Relaxed structures from a DFT study of an interstitial O2 molecule in amorphous In-Ga-Zn oxide (In:Ga:Zn = 4:1:1)

They can include metastable forms and reference structures, such as a clean host or a free molecule. Learned potentials proposed many of the starting structures, and made any amorphous part.

A periodic cell (Ga12In48O104Zn12, net moment 2 μB), relaxed in r2SCAN:
176
Lattice="13.1759 0 0 0 13.1759 0 0 0 13.1759" pbc="T T T"
In 7.989 10.339 0.03
O 1.55 6.6 0.081
In 10.718 12.53 0.137
O 0.997 9.253 0.341
O 4.096 11.329 0.316
O 2.645 1.465 0.408
O 6.265 8.847 0.531
O 9.112 5.772 0.646
In 7.56 7.16 0.59
O 11.893 10.889 0.618
O 5.134 0.758 0.772
O 11.839 1.134 0.774
O 1.353 12.332 0.767
O 12.05 4.812 0.943
O 8.949 8.803 1.015
O 12.167 7.378 1.082
In 10.955 9.049 1.115
O 6.608 11.485 1.131
O 7.977 1.255 1.189
Ga 0.442 10.827 1.239
O 0.908 3.027 1.282
O 9.26 11.84 1.396
O 4.328 3.432 1.511
In 3.329 12.911 1.546
O 3.801 6.464 1.61
In 2.067 7.699 1.849
O 3.233 9.361 1.833
In 5.206 10.062 1.921
In 6 2.19 2.022
Ga 2.609 2.712 1.985
In 12.202 3.018 2.196
Zn 7.42 12.764 2.252
Ga 12.316 6.061 2.448
Zn 9.051 2.079 2.562
In 8.859 5.136 2.617
O 7.158 6.446 2.641
O 7.481 3.414 2.847
O 10.246 3.514 2.825
In 4.359 5.119 3.011
O 0.741 10.288 2.959
O 3.147 1.29 3.15
O 0.747 6.838 3.096
O 10.938 9.646 3.193
O 4.067 11.656 3.18
O 0.714 13.13 3.2
O 10.621 6.367 3.324
O 2.518 3.993 3.425
In 9.789 11.39 3.351
O 6.297 0.726 3.607
Zn 2.615 10.381 3.583
O 9.46 0.597 3.743
O 12.679 4.612 3.737
O 5.71 8.972 3.754
O 12.377 1.808 3.856
Ga 6.997 7.602 4.032
O 7.839 11.542 3.969
O 1.222 12.577 4.15
O 11.447 12.063 4.419
In 1.478 5.574 4.544
In 10.268 8.072 4.474
O 8.348 8.784 4.454
Ga 11.117 0.69 4.585
O 5.158 4.036 4.581
Zn 10.797 4.594 4.577
In 12.632 10.327 4.564
O 3.671 6.304 4.763
In 4.568 12.976 4.792
In 2.759 2.477 4.94
In 7.134 3.525 4.918
O 8.828 4.886 4.866
O 2.513 9.017 4.9
Zn 4.242 8.205 5.029
In 7.83 0.205 5.175
O 12.189 8.373 5.283
In 6.869 10.229 5.314
In 12.913 2.786 5.678
O 6.667 6.887 5.737
O 1.217 1.316 5.89
O 4.313 1.59 5.938
O 1.514 3.949 5.919
O 6.202 12.228 6.029
O 11.136 1.707 6.13
O 7.843 2.028 6.103
O 3.203 11.934 6.086
O 11.773 4.55 6.331
In 4.823 5.26 6.374
O 1.074 6.576 6.395
O 5.175 9.436 6.363
O 0.345 10.706 6.439
O 9.973 7.206 6.503
In 1.472 8.727 6.622
O 9.232 12.703 6.586
In 8.334 5.764 6.744
In 12.181 6.914 6.76
O 6.698 4.391 6.915
In 1.592 12.852 7.049
O 10.36 10.046 7.207
O 7.838 9.673 7.256
Zn 3.939 10.634 7.344
Zn 1.739 4.937 7.58
In 6.241 8.106 7.625
Ga 4.09 2.028 7.734
O 4.589 6.845 7.659
Ga 9.339 8.546 7.678
In 10.458 0.846 7.85
O 3.782 3.882 7.785
Zn 12.156 10.155 7.777
Ga 9.043 11.314 7.764
Zn 6.054 12.734 7.903
In 7.517 2.784 8.033
O 9.274 4.322 8.031
Ga 11.12 4.405 8.054
O 13.144 8.441 8.163
O 2.748 9.211 8.282
O 5.812 1.47 8.386
O 7.989 7.095 8.435
O 12.495 0.857 8.518
O 2.805 0.975 8.487
O 11.802 6.027 8.589
O 4.65 11.718 8.847
O 1.23 11.881 8.841
O 7.602 11.872 8.958
O 10.318 12.155 9.018
O 8.973 1.589 9.146
O 1.25 3.776 9.148
O 2.084 6.204 9.142
O 11.351 3.233 9.434
In 3.689 7.566 9.416
O 9.871 8.488 9.482
O 5.56 8.776 9.55
In 1.245 9.892 9.672
Zn 6.103 10.711 9.686
In 0.154 6.722 9.754
In 0.086 2.312 9.863
O 12.335 10.515 9.887
O 7.328 3.63 10.021
In 3.095 4.316 9.966
In 12.512 12.568 9.974
In 2.926 12.715 10.042
In 9.411 3.649 10.233
Ga 8.787 7.133 10.184
Zn 5.828 1.483 10.325
In 8.916 12.907 10.417
O 4.437 5.848 10.55
O 4.669 3.073 10.691
O 9.644 5.671 10.894
O 0.866 8.269 10.927
In 10.678 9.769 10.864
O 0.888 0.513 10.982
O 2.47 10.908 11.011
O 4.437 0.41 11.261
In 6.105 4.644 11.299
O 10.962 0.256 11.413
O 7.288 0.588 11.519
O 7.906 7.92 11.577
In 5.874 8.454 11.643
O 6.464 10.665 11.592
O 12.691 5.994 11.668
O 3.775 8.2 11.788
O 9.446 11.174 11.818
O 12.946 2.828 11.918
O 9.417 2.754 12.145
O 2.699 4.273 12.169
O 11.312 8.34 12.19
Zn 11.185 2.101 12.299
In 5.651 12.395 12.537
In 4.234 2.354 12.614
O 5.945 6.221 12.649
Ga 0.113 7.762 12.585
Ga 7.83 1.992 12.676
In 10.813 6.072 12.683
In 3.688 6.189 12.688
In 2.863 9.871 12.717
O 6.373 3.094 12.838
In 0.682 4.57 12.874
In 0.676 1.065 13.043

A periodic cell (Ga12In48O104Zn12, net moment 2 μB), relaxed in HSE06:
176
Lattice="13.1759 0 0 0 13.1759 0 0 0 13.1759" pbc="T T T"
In 7.983 10.338 0.013
O 1.556 6.624 0.075
In 10.735 12.518 0.147
O 1.022 9.278 0.331
O 4.088 11.314 0.32
O 2.645 1.468 0.4
O 6.27 8.837 0.521
O 9.14 5.799 0.633
In 7.569 7.159 0.567
O 11.903 10.887 0.634
O 5.131 0.744 0.779
O 11.85 1.121 0.774
O 1.356 12.345 0.783
O 12.075 4.845 0.943
O 8.96 8.812 0.965
O 12.183 7.416 1.083
In 10.953 9.06 1.109
O 6.611 11.47 1.123
O 7.965 1.262 1.191
Ga 0.456 10.831 1.244
O 0.911 3.032 1.287
O 9.273 11.848 1.398
O 4.336 3.398 1.538
In 3.324 12.902 1.546
O 3.798 6.412 1.609
In 2.1 7.673 1.839
O 3.249 9.334 1.852
In 5.21 10.046 1.913
In 6.018 2.181 2.026
Ga 2.609 2.696 1.985
In 12.228 3.06 2.222
Zn 7.421 12.755 2.248
Ga 12.33 6.099 2.442
Zn 9.056 2.09 2.563
In 8.884 5.148 2.597
O 7.23 6.484 2.627
O 7.495 3.42 2.84
O 10.256 3.533 2.789
In 4.326 5.088 3.03
O 0.744 10.317 2.973
O 3.093 1.266 3.144
O 0.783 6.834 3.091
O 10.926 9.648 3.188
O 4.068 11.659 3.171
O 0.623 13.144 3.19
O 10.628 6.389 3.314
In 9.786 11.387 3.345
O 2.512 3.96 3.448
O 6.293 0.719 3.599
Zn 2.626 10.353 3.583
O 12.678 4.657 3.724
O 5.73 8.975 3.749
O 9.452 0.613 3.753
O 12.338 1.867 3.896
Ga 7.023 7.615 4.024
O 7.852 11.547 3.979
O 1.201 12.629 4.094
O 11.432 12.061 4.41
In 10.268 8.074 4.47
O 8.364 8.801 4.462
Ga 11.108 0.689 4.585
O 5.216 4.079 4.574
Zn 10.815 4.608 4.568
In 1.457 5.551 4.55
In 12.62 10.327 4.555
O 3.658 6.276 4.772
In 4.578 12.969 4.781
In 2.676 2.42 4.934
In 7.17 3.549 4.907
O 8.846 4.899 4.86
O 2.55 9.024 4.938
Zn 4.262 8.18 5.033
In 7.828 0.211 5.174
O 12.174 8.38 5.275
In 6.883 10.231 5.315
O 6.698 6.903 5.728
In 12.877 2.747 5.756
O 1.175 1.28 5.922
O 4.262 1.586 5.908
O 1.471 3.918 5.917
O 6.202 12.232 6.016
O 7.814 2.034 6.094
O 3.221 11.924 6.07
O 11.13 1.645 6.161
O 11.756 4.512 6.344
In 4.832 5.239 6.369
O 1.058 6.571 6.384
O 5.208 9.426 6.362
O 0.348 10.684 6.416
O 9.984 7.213 6.506
In 1.471 8.723 6.617
O 9.194 12.698 6.603
In 8.343 5.774 6.736
In 12.187 6.94 6.762
O 6.716 4.403 6.909
In 1.647 12.835 7.051
O 10.358 10.052 7.233
O 7.846 9.676 7.258
Zn 3.955 10.611 7.328
Zn 1.736 4.901 7.583
O 4.613 6.835 7.636
In 6.257 8.098 7.62
Ga 4.097 2.03 7.709
Ga 9.344 8.549 7.684
O 3.782 3.879 7.771
Zn 12.163 10.167 7.767
Ga 9.026 11.307 7.776
In 10.424 0.819 7.868
Zn 6.058 12.731 7.901
In 7.52 2.797 8.027
O 9.267 4.344 8.037
Ga 11.106 4.433 8.07
O 13.151 8.451 8.156
O 2.741 9.192 8.283
O 5.814 1.482 8.374
O 8.001 7.105 8.425
O 2.848 0.941 8.467
O 12.428 0.896 8.592
O 11.839 6.039 8.573
O 4.651 11.704 8.832
O 1.226 11.894 8.834
O 7.591 11.867 8.971
O 10.29 12.153 9.03
O 8.961 1.601 9.146
O 2.075 6.187 9.143
O 1.281 3.719 9.152
In 3.698 7.535 9.377
O 11.34 3.302 9.476
O 9.861 8.498 9.495
O 5.551 8.752 9.544
In 1.25 9.905 9.664
Zn 6.094 10.698 9.687
In 0.162 6.745 9.756
In 0.043 2.343 9.901
O 12.339 10.541 9.892
O 7.319 3.654 10.014
In 3.083 4.309 9.989
In 12.516 12.584 9.995
In 2.942 12.707 10.029
In 9.393 3.663 10.243
Ga 8.787 7.134 10.18
Zn 5.817 1.48 10.318
In 8.908 12.898 10.427
O 4.426 5.84 10.541
O 4.645 3.064 10.717
O 9.655 5.683 10.89
O 0.856 8.293 10.917
In 10.691 9.772 10.858
O 0.867 0.527 10.996
O 2.476 10.912 10.997
O 4.443 0.389 11.259
In 6.085 4.63 11.299
O 10.941 0.236 11.434
O 7.289 0.577 11.519
O 7.874 7.892 11.561
In 5.865 8.447 11.638
O 6.446 10.658 11.597
O 12.704 6.014 11.666
O 3.784 8.196 11.806
O 9.443 11.153 11.812
O 12.934 2.84 11.943
O 9.403 2.745 12.136
O 2.682 4.308 12.172
O 11.327 8.354 12.187
Zn 11.171 2.088 12.322
In 5.639 12.38 12.545
In 4.252 2.322 12.63
O 5.94 6.2 12.644
Ga 0.125 7.785 12.588
Ga 7.824 1.98 12.673
In 10.831 6.094 12.669
In 3.692 6.19 12.685
In 2.868 9.871 12.697
O 6.362 3.075 12.824
In 0.68 4.586 12.878
In 0.675 1.071 13.049

A periodic cell (Ga12In48O104Zn12, charge -1, net moment 1 μB), relaxed in r2SCAN:
176
Lattice="13.1759 0 0 0 13.1759 0 0 0 13.1759" pbc="T T T"
O 1.459 6.72 0.117
In 7.915 10.304 0.096
O 3.993 11.409 0.28
O 2.545 1.526 0.405
O 0.856 9.377 0.458
O 6.213 8.85 0.571
O 9.04 5.782 0.736
In 7.486 7.151 0.658
O 5.072 0.763 0.826
O 1.288 12.427 0.938
O 11.941 1.546 1.006
O 12.018 4.854 1.034
O 11.998 7.38 1.046
O 8.893 8.766 1.074
In 10.887 9.111 1.128
O 8.036 1.252 1.243
O 11.766 11.023 1.198
O 6.517 11.493 1.164
O 0.985 3.327 1.401
Ga 0.402 10.926 1.446
O 9.136 11.741 1.396
O 4.36 3.42 1.501
O 11.02 0.766 1.573
O 3.709 6.405 1.633
O 3.249 9.309 1.607
In 3.261 12.924 1.588
In 6.148 2.236 1.875
In 2.06 7.739 1.903
In 5.114 10.086 1.941
Ga 2.627 2.748 1.976
Zn 7.45 12.728 2.262
In 12.352 3.228 2.423
Ga 12.267 6.19 2.495
Zn 9.168 2.056 2.596
In 8.859 5.128 2.693
O 7.082 6.39 2.7
O 7.562 3.397 2.882
O 10.305 3.54 2.956
In 4.412 5.112 3.01
O 3.032 1.26 3.135
O 0.708 6.935 3.147
O 0.909 10.662 3.195
O 4.103 11.671 3.187
O 10.934 9.598 3.304
In 9.903 11.439 3.277
O 10.582 6.395 3.393
O 2.594 3.975 3.5
O 6.39 0.755 3.589
O 5.702 8.96 3.75
O 9.525 0.601 3.846
O 12.683 4.786 3.851
O 12.455 1.852 3.959
O 7.945 11.524 4.021
Ga 6.959 7.566 4.072
Zn 2.622 10.765 4.161
In 1.493 5.538 4.525
O 8.31 8.718 4.535
O 11.499 12.062 4.462
Ga 11.206 0.683 4.638
O 5.256 4.11 4.587
In 10.255 8.079 4.574
In 12.629 10.3 4.588
Zn 10.79 4.606 4.674
In 4.714 13.059 4.693
O 3.669 6.303 4.763
In 2.657 2.371 4.919
In 7.166 3.469 4.941
O 8.824 4.883 4.942
O 2.519 8.992 4.898
Zn 4.251 8.196 4.986
In 7.924 0.165 5.217
In 6.907 10.224 5.306
O 12.222 8.35 5.361
O 1.171 1.134 5.81
O 4.337 1.624 5.848
O 6.641 6.856 5.787
O 3.217 11.813 5.842
In 12.916 2.681 5.874
O 1.481 3.853 5.94
O 6.216 12.236 6.02
O 7.861 1.987 6.145
O 11.197 1.555 6.278
O 5.209 9.421 6.344
O 11.762 4.469 6.417
In 4.863 5.27 6.365
O 1.1 6.489 6.396
O 0.425 10.689 6.428
O 9.994 7.166 6.564
In 1.5 8.624 6.615
O 9.227 12.658 6.729
In 8.315 5.748 6.806
In 12.21 6.852 6.797
In 1.657 12.717 6.941
O 6.712 4.349 6.957
O 10.374 10.024 7.22
O 7.852 9.665 7.296
Zn 3.955 10.586 7.287
Zn 1.788 4.904 7.572
In 6.242 8.102 7.644
Ga 4.123 2.052 7.654
O 4.596 6.829 7.678
Ga 9.359 8.525 7.715
Zn 12.198 10.115 7.716
O 3.783 3.894 7.779
Ga 8.995 11.243 7.858
Zn 6.03 12.756 7.89
In 10.456 0.703 8.009
In 7.546 2.756 8.072
O 9.272 4.327 8.108
Ga 11.116 4.386 8.143
O 0.019 8.378 8.155
O 2.903 0.868 8.269
O 2.794 9.165 8.253
O 5.8 1.488 8.393
O 7.995 7.114 8.472
O 11.82 6.007 8.637
O 12.414 0.79 8.753
O 4.618 11.676 8.778
O 1.407 11.813 8.762
O 7.484 11.863 8.966
O 1.258 3.764 9.124
O 8.956 1.567 9.204
O 2.083 6.197 9.168
O 10.167 11.983 9.251
In 3.716 7.527 9.444
O 9.84 8.556 9.529
O 11.333 3.265 9.568
O 5.557 8.77 9.563
In 1.305 9.807 9.641
O 12.438 10.525 9.688
Zn 6.049 10.693 9.702
In 0.158 6.692 9.83
In 0.087 2.351 9.908
In 3.093 4.335 9.999
In 3.032 12.729 9.952
O 7.28 3.634 10.054
In 12.979 12.49 10.075
Ga 8.754 7.227 10.249
Zn 5.829 1.554 10.349
In 9.348 3.762 10.294
In 8.697 12.874 10.483
O 4.47 5.843 10.586
In 10.73 9.981 10.712
O 1.324 0.742 10.757
O 4.638 3.096 10.789
O 9.641 5.78 10.917
O 0.861 8.264 10.969
O 2.296 10.989 11.053
O 4.425 0.416 11.247
In 6.11 4.599 11.448
O 7.121 0.618 11.544
O 7.81 7.912 11.637
O 6.403 10.671 11.614
O 12.589 6.01 11.722
O 3.714 8.234 11.742
In 5.807 8.487 11.687
O 9.368 11.107 11.838
O 12.899 2.694 12.007
O 12.295 12.808 12.015
O 9.726 0.752 12.083
O 2.584 4.394 12.124
Zn 11.068 2.178 12.182
O 11.435 8.751 12.216
O 9.458 3.257 12.325
In 4.231 2.257 12.641
Ga 0.004 7.898 12.633
In 5.61 12.418 12.57
Ga 8.116 1.895 12.659
In 3.613 6.237 12.699
In 2.75 9.904 12.738
In 0.725 0.83 12.797
In 10.735 5.879 12.774
O 5.873 6.186 12.763
O 6.507 2.982 12.876
In 0.644 4.639 12.936
In 10.604 12.333 13.171

A periodic cell (Ga12In48O104Zn12, charge -1, net moment 1 μB), relaxed in HSE06:
176
Lattice="13.1759 0 0 0 13.1759 0 0 0 13.1759" pbc="T T T"
O 1.533 6.744 0.141
In 7.935 10.316 0.099
O 0.898 9.456 0.339
O 4 11.387 0.294
O 2.521 1.528 0.396
O 6.234 8.845 0.544
In 7.499 7.134 0.611
O 9.135 5.851 0.686
O 5.054 0.738 0.834
O 1.287 12.419 0.934
O 12.05 4.976 1.048
O 8.91 8.763 1.018
O 12.091 1.466 1.135
O 11.783 10.931 1.09
O 8.005 1.247 1.237
O 12.231 7.546 1.21
In 10.883 9.064 1.214
O 6.523 11.474 1.151
O 0.987 3.372 1.423
Ga 0.412 10.904 1.416
O 9.156 11.738 1.394
O 11.059 0.772 1.511
O 4.344 3.372 1.546
O 3.267 9.267 1.591
In 3.246 12.907 1.584
O 3.766 6.358 1.661
In 6.145 2.232 1.878
In 5.119 10.067 1.931
Ga 2.602 2.717 1.985
In 2.144 7.675 1.951
Zn 7.425 12.731 2.251
In 12.348 3.294 2.415
Ga 12.332 6.234 2.54
Zn 9.156 2.078 2.574
In 8.921 5.16 2.63
O 7.211 6.449 2.672
O 7.57 3.43 2.849
O 10.308 3.567 2.913
In 4.362 5.044 3.049
O 2.95 1.218 3.127
O 0.818 6.886 3.205
O 0.886 10.632 3.177
O 4.09 11.663 3.183
O 10.901 9.646 3.338
In 9.868 11.471 3.297
O 10.612 6.45 3.38
O 2.574 3.918 3.549
O 6.357 0.757 3.579
O 5.715 8.956 3.738
O 9.51 0.627 3.831
O 12.677 4.811 3.877
O 12.422 1.924 3.974
O 7.923 11.55 4.017
Ga 7 7.59 4.053
Zn 2.604 10.753 4.158
O 11.501 12.099 4.41
O 8.329 8.758 4.54
Ga 11.196 0.713 4.615
O 5.304 4.136 4.596
In 1.503 5.495 4.59
In 10.26 8.095 4.588
In 12.615 10.333 4.588
Zn 10.801 4.634 4.674
In 4.696 13.047 4.689
O 3.664 6.27 4.795
In 2.554 2.288 4.918
In 7.215 3.526 4.909
O 8.852 4.921 4.924
O 2.549 8.998 4.942
Zn 4.27 8.174 4.992
In 7.895 0.201 5.199
In 6.916 10.238 5.309
O 12.219 8.373 5.36
O 1.083 1.095 5.837
O 4.255 1.598 5.829
O 6.669 6.885 5.764
O 3.191 11.812 5.844
In 12.869 2.685 5.906
O 1.449 3.81 5.977
O 6.202 12.249 6.001
O 7.816 2.019 6.125
O 11.161 1.56 6.263
O 5.229 9.43 6.335
O 11.747 4.474 6.444
In 4.871 5.253 6.377
O 1.093 6.485 6.432
O 0.401 10.709 6.42
O 10.008 7.199 6.576
In 1.503 8.625 6.626
O 9.191 12.681 6.692
In 8.33 5.772 6.788
In 12.22 6.892 6.813
O 6.734 4.384 6.94
In 1.634 12.689 6.949
O 7.858 9.689 7.287
O 10.375 10.054 7.262
Zn 3.956 10.576 7.28
Ga 4.088 2.039 7.635
Zn 1.792 4.869 7.604
In 6.25 8.111 7.622
O 4.625 6.828 7.67
Ga 9.351 8.555 7.718
O 3.775 3.883 7.771
Zn 12.201 10.134 7.752
Ga 9.008 11.285 7.849
Zn 6.027 12.763 7.877
In 10.407 0.754 7.986
In 7.511 2.788 8.06
O 9.272 4.37 8.107
Ga 11.109 4.433 8.173
O 0.03 8.418 8.153
O 2.885 0.837 8.258
O 2.783 9.158 8.264
O 5.775 1.501 8.375
O 7.987 7.129 8.44
O 11.868 6.035 8.643
O 12.361 0.856 8.771
O 4.613 11.69 8.759
O 1.311 11.814 8.777
O 7.495 11.872 8.96
O 8.918 1.615 9.181
O 1.272 3.759 9.185
O 2.105 6.199 9.191
O 10.176 12.11 9.191
In 3.747 7.513 9.432
O 9.808 8.542 9.535
O 5.562 8.781 9.542
O 11.318 3.314 9.598
In 1.293 9.817 9.652
Zn 6.042 10.713 9.684
O 12.385 10.505 9.78
In 0.064 2.366 9.941
In 0.195 6.674 9.856
In 2.989 12.722 9.946
O 7.257 3.699 10.021
In 3.091 4.341 10.043
In 12.859 12.511 10.045
Ga 8.725 7.189 10.21
Zn 5.776 1.521 10.333
In 9.315 3.785 10.286
In 8.707 12.882 10.458
O 4.484 5.832 10.59
O 1.278 0.711 10.743
O 4.607 3.072 10.808
In 10.778 9.777 10.829
O 9.672 5.787 10.881
O 0.8 8.285 10.97
O 2.411 10.934 10.995
O 4.397 0.386 11.25
O 7.102 0.588 11.512
In 6.091 4.566 11.452
O 7.759 7.83 11.598
O 6.426 10.685 11.603
O 12.674 5.963 11.731
O 3.756 8.212 11.743
In 5.822 8.539 11.663
O 9.439 11.019 11.825
O 12.852 2.652 12.032
O 12.274 12.819 12.007
O 9.696 0.687 12.085
Zn 11.012 2.151 12.121
O 2.594 4.426 12.151
O 9.377 3.181 12.272
O 11.337 8.393 12.256
Ga 8.067 1.85 12.643
In 5.592 12.404 12.569
In 4.229 2.222 12.658
In 10.798 6.081 12.696
In 3.671 6.23 12.721
Ga 0.094 7.897 12.696
In 2.795 9.884 12.715
In 0.715 0.8 12.78
O 5.884 6.098 12.807
O 6.452 2.931 12.865
In 0.664 4.65 12.966
In 10.613 12.294 13.155

A periodic cell (Ga12In48O104Zn12, charge -2), relaxed in r2SCAN:
176
Lattice="13.1759 0 0 0 13.1759 0 0 0 13.1759" pbc="T T T"
In 10.575 12.461 0.03
O 1.464 6.714 0.103
In 7.934 10.321 0.098
O 4.044 11.373 0.295
O 2.48 1.54 0.461
O 0.826 9.346 0.498
In 7.495 7.154 0.649
O 6.229 8.854 0.571
O 9.039 5.787 0.728
O 5.04 0.774 0.823
O 1.404 12.269 0.8
O 11.024 1.23 1.013
O 11.991 4.798 1.009
O 11.975 7.347 1.024
O 8.917 8.777 1.054
In 10.916 9.129 1.114
O 8.018 1.24 1.194
O 11.744 11.083 1.235
O 6.534 11.499 1.162
O 12.454 1.174 1.424
O 9.139 11.782 1.403
O 4.364 3.419 1.519
O 1.071 3.539 1.497
Ga 0.382 10.93 1.459
O 3.707 6.402 1.639
O 3.234 9.314 1.639
In 3.264 12.917 1.58
In 6.166 2.244 1.847
In 2.051 7.726 1.899
In 5.116 10.089 1.926
Ga 2.638 2.763 2.013
Zn 7.465 12.735 2.259
Zn 9.3 2.007 2.434
In 12.392 3.128 2.385
Ga 12.264 6.139 2.469
In 8.881 5.104 2.675
O 7.104 6.393 2.693
O 7.593 3.386 2.845
O 10.341 3.526 2.927
In 4.425 5.115 3.018
O 0.699 6.919 3.137
O 3.002 1.236 3.152
O 0.906 10.712 3.211
O 4.117 11.676 3.185
O 10.958 9.606 3.301
In 9.966 11.476 3.255
O 10.586 6.388 3.377
O 6.406 0.757 3.578
O 2.651 3.95 3.584
O 5.716 8.965 3.742
O 9.596 0.602 3.783
O 12.685 4.764 3.811
O 7.996 11.527 4.019
O 12.456 1.938 4.084
Ga 6.974 7.567 4.062
Zn 2.636 10.765 4.148
In 1.469 5.496 4.508
O 8.326 8.719 4.519
O 11.523 12.072 4.513
O 5.316 4.14 4.575
Zn 10.826 4.552 4.64
In 10.27 8.073 4.55
In 12.641 10.306 4.606
Ga 11.24 0.7 4.661
In 4.728 13.072 4.682
O 3.681 6.309 4.767
In 2.589 2.317 4.943
In 7.208 3.455 4.902
O 8.856 4.864 4.932
O 2.528 8.999 4.898
Zn 4.261 8.197 4.973
In 7.964 0.17 5.182
In 6.928 10.229 5.289
O 12.232 8.353 5.359
O 4.308 1.62 5.846
O 6.66 6.864 5.782
O 3.232 11.81 5.84
O 1.127 1.094 5.861
In 12.893 2.664 6.01
O 1.451 3.828 5.973
O 6.234 12.241 5.996
O 7.849 1.973 6.134
O 11.15 1.557 6.318
O 5.224 9.422 6.337
O 11.754 4.492 6.426
In 4.874 5.263 6.354
O 1.104 6.475 6.378
O 0.445 10.679 6.447
O 10 7.168 6.549
In 1.51 8.605 6.61
O 9.224 12.653 6.724
In 8.324 5.745 6.785
In 12.214 6.839 6.777
O 6.72 4.348 6.94
In 1.67 12.678 6.954
O 10.385 10.016 7.209
O 7.865 9.659 7.281
Zn 3.969 10.578 7.284
Zn 1.785 4.888 7.582
In 6.254 8.101 7.639
Ga 4.106 2.05 7.652
O 4.615 6.818 7.682
Ga 9.374 8.517 7.717
Zn 12.203 10.102 7.724
O 3.772 3.893 7.777
Ga 8.992 11.229 7.84
Zn 6.024 12.755 7.864
In 10.434 0.693 8.038
In 7.528 2.76 8.062
O 9.256 4.332 8.103
O 0.031 8.369 8.149
Ga 11.092 4.42 8.151
O 2.797 9.161 8.25
O 2.892 0.867 8.282
O 5.784 1.485 8.383
O 8.012 7.118 8.462
O 11.801 6.04 8.635
O 12.387 0.817 8.79
O 4.604 11.692 8.771
O 1.394 11.82 8.787
O 7.466 11.849 8.94
O 8.918 1.568 9.189
O 1.225 3.749 9.152
O 2.078 6.191 9.156
O 10.144 11.96 9.245
In 3.719 7.521 9.442
O 9.835 8.578 9.54
O 11.316 3.294 9.561
O 5.553 8.771 9.557
In 1.306 9.807 9.643
O 12.437 10.526 9.681
Zn 6.022 10.701 9.698
In 0.153 6.698 9.822
In 0.029 2.37 10.004
O 7.267 3.653 10.041
In 3.072 4.327 10.003
In 2.994 12.743 9.976
In 12.959 12.502 10.087
Ga 8.764 7.225 10.247
Zn 5.763 1.536 10.337
In 9.341 3.729 10.298
In 8.652 12.848 10.468
O 4.45 5.841 10.592
In 10.725 10.021 10.726
O 1.281 0.751 10.819
O 4.612 3.088 10.783
O 9.651 5.772 10.899
O 0.866 8.262 10.967
O 2.325 10.966 11.047
O 4.367 0.422 11.277
In 6.096 4.59 11.447
O 7.05 0.597 11.508
O 7.792 7.892 11.626
O 6.406 10.678 11.603
O 12.592 6.016 11.715
In 5.799 8.509 11.69
O 3.712 8.247 11.766
O 9.365 11.132 11.858
O 9.635 0.775 11.977
O 12.26 12.743 12.011
O 12.827 2.707 12.086
O 2.592 4.372 12.13
O 11.459 8.789 12.215
O 9.371 3.293 12.338
Zn 10.988 2.227 12.417
Ga 8.068 1.881 12.606
In 4.155 2.267 12.647
Ga -0.001 7.884 12.628
In 5.608 12.427 12.57
In 3.613 6.239 12.703
In 10.731 5.843 12.762
O 5.867 6.173 12.77
In 2.715 9.934 12.775
In 0.635 0.792 12.886
O 6.462 2.964 12.854
In 0.642 4.632 12.938
